Relaxed structures from a DFT study of these cases:
- solid Ru(C5H4Me)(CO)2Cl; molecular crystal, 4 formula units per primitive cell
- gaseous Ru(C5H4Me)(CO)2Cl; 4 formula units per primitive cell

They can include metastable forms, forms that only their symmetry keeps from distorting, and reference structures, such as a clean host or a free molecule. Many lattices were held, and may come from another functional.

The crystal (RuC8H7O2Cl), relaxed in rev-vdW-DF2 with the lattice free:
{"group": "P2_1/c", "cell": {"a": 8.407, "b": 9.878, "c": 12.103, "beta": 113.96}, "sites": [["C", "4e", 0.0151, 0.7281, 0.0941], ["C", "4e", 0.0244, 0.25, 0.5314], ["C", "4e", 0.0984, 0.1247, 0.3976], ["C", "4e", 0.1515, 0.699, 0.6966], ["C", "4e", 0.1601, 0.1571, 0.6009], ["C", "4e", 0.2065, 0.0801, 0.5183], ["C", "4e", 0.3975, 0.1025, 0.1465], ["C", "4e", 0.4763, 0.2447, 0.9855], ["Cl", "4e", 0.2117, 0.0084, 0.8801], ["H", "4e", 0.0419, 0.677, 0.4343], ["H", "4e", 0.0969, 0.0834, 0.3137], ["H", "4e", 0.1274, 0.7039, 0.7792], ["H", "4e", 0.1592, 0.5925, 0.6731], ["H", "4e", 0.2146, 0.1432, 0.6987], ["H", "4e", 0.279, 0.7462, 0.7158], ["H", "4e", 0.3027, 0.5005, 0.0427], ["O", "4e", 0.4014, 0.7209, 0.0295], ["O", "4e", 0.4689, 0.0423, 0.2359], ["Ru", "4e", 0.2741, 0.2056, 0.0084]]}

A free molecule (8 C, 1 Cl, 7 H, 2 O and 1 Ru atoms), relaxed in rev-vdW-DF2:
19
pbc="F F F"
H -2.792 -0.194 -0.778
H -2.771 0.465 0.872
H -3.053 -1.28 0.616
H 1.954 -1.887 -0.663
H 2.022 -0.732 1.785
H -0.597 -1.706 -1.598
H -0.488 0.158 2.356
O 2.215 1.076 -2.956
O 2.259 2.947 0.971
Cl -1.011 2.279 -1.089
C 1.615 0.982 -1.965
C 1.641 2.125 0.431
C -2.492 -0.401 0.257
C 1.116 -1.417 -0.154
C 1.152 -0.807 1.138
C -0.234 -1.328 -0.646
C -0.177 -0.344 1.444
C -1.031 -0.679 0.349
Ru 0.673 0.742 -0.371

A free molecule (8 C, 1 Cl, 7 H, 2 O and 1 Ru atoms), relaxed in rev-vdW-DF2:
19
pbc="F F F"
H -0.002 2.652 -2.077
H 0.918 2.72 -0.548
H -0.858 2.747 -0.513
H 1.301 -2.279 -0.962
H -1.405 -2.239 -0.909
H 2.172 0.302 -1.007
H -2.2 0.366 -0.921
O 2.196 -1.705 2.654
O -2.14 -1.641 2.74
Cl 0.067 1.558 2.228
C 1.348 -1.213 2.031
C -1.302 -1.173 2.084
C 0.014 2.321 -1.025
C 0.676 -1.39 -0.941
C -0.753 -1.369 -0.913
C 1.136 -0.027 -0.973
C -1.174 0.007 -0.928
C -0.007 0.831 -0.979
Ru 0.012 -0.467 0.959
